Relaxed structures: R-3m As(0001) on C2/m TaAs2(100)

4 cells of As(0001) on 2 of TaAs2(100), with [10-10] along [010]; the film is strained by +4.5% and +3.3% in the plane and −7.2% along its normal. The learned potential PET-MAD placed the film on the substrate, for up to three pairs of terminations. DFT then relaxed up to 6 Å on each side of the interface, with the rest of the substrate held and the rest of the film rigid, and the same atoms of each slab alone.

The interface (As56Ta12), relaxed in r2SCAN+rVV10:
68
Lattice="6.8122 0 0 0 7.7801 0 0 0 38.4" pbc="T T F"
As 0.004 5.865 7.245
As 3.41 5.865 7.245
As 1.708 2.579 7.53
As 5.114 2.579 7.53
Ta 1.707 7.695 7.835
Ta 5.113 7.695 7.835
Ta 0.002 3.839 9.156
Ta 3.408 3.839 9.156
As 0.003 1.185 9.361
As 3.409 1.185 9.361
As 1.707 5.897 9.752
As 5.113 5.897 9.752
As 1.706 3.361 11.226
As 5.112 3.361 11.226
As 0.003 0.305 11.665
As 3.409 0.305 11.665
Ta 0.002 5.419 11.775
Ta 3.408 5.419 11.775
Ta 1.711 1.509 13.275
Ta 5.118 1.526 13.269
As 1.706 6.623 13.429
As 5.112 6.634 13.431
As 0.007 3.578 13.762
As 3.417 3.575 13.763
As 0.009 1.061 15.334
As 3.424 1.051 15.358
As 5.082 5.766 15.747
Ta 1.725 3.122 15.78
Ta 5.107 3.12 15.838
As 1.727 5.777 15.756
As 0.017 4.295 17.413
Ta 3.394 6.989 17.423
Ta 6.811 6.999 17.369
As 1.692 1.245 17.642
As 3.358 4.236 17.58
As 5.107 1.214 17.777
As 5.12 6.416 19.302
As 1.645 6.731 19.442
As 2.401 2.785 19.857
As 5.897 4.151 19.857
As 5.606 1.012 20.245
As 1.221 4.741 20.989
As 1.1 0.88 21.131
As 4.396 2.853 21.463
As 3.394 0.905 23.334
As 6.802 6.712 23.316
As 6.766 2.818 23.351
As 3.387 4.782 23.362
As 5.632 0.883 24.6
As 2.226 2.828 24.6
As 5.632 4.773 24.6
As 2.226 6.718 24.6
As 1.089 0.881 26.689
As 4.495 2.826 26.689
As 1.089 4.771 26.689
As 4.495 6.716 26.689
As 3.359 0.881 27.914
As 6.765 2.826 27.914
As 3.359 4.771 27.914
As 6.765 6.716 27.914
As 5.625 0.887 30.058
As 2.219 2.832 30.058
As 5.625 4.777 30.058
As 2.219 6.723 30.058
As 1.079 0.886 31.297
As 4.485 2.831 31.297
As 1.079 4.776 31.297
As 4.485 6.721 31.297

The strained slab of R-3m As(0001) alone (As32), relaxed in r2SCAN+rVV10:
32
Lattice="6.8122 0 0 0 7.7801 0 0 0 25.6" pbc="T T F"
As 5.753 0.896 7.086
As 2.347 2.84 7.085
As 5.753 4.786 7.087
As 2.347 6.731 7.084
As 1.207 0.896 8.349
As 4.613 2.842 8.35
As 1.208 4.787 8.349
As 4.612 6.732 8.35
As 3.442 0.892 10.508
As 0.035 2.837 10.507
As 3.442 4.782 10.508
As 0.035 6.727 10.508
As 5.703 0.892 11.75
As 2.297 2.837 11.75
As 5.703 4.782 11.75
As 2.297 6.727 11.75
As 1.159 0.89 13.839
As 4.566 2.835 13.839
As 1.159 4.78 13.839
As 4.566 6.725 13.839
As 3.43 0.891 15.064
As 0.024 2.836 15.064
As 3.43 4.781 15.064
As 0.024 6.726 15.064
As 5.696 0.897 17.208
As 2.29 2.842 17.208
As 5.696 4.787 17.208
As 2.29 6.732 17.208
As 1.15 0.895 18.446
As 4.556 2.84 18.446
As 1.15 4.785 18.446
As 4.556 6.73 18.446
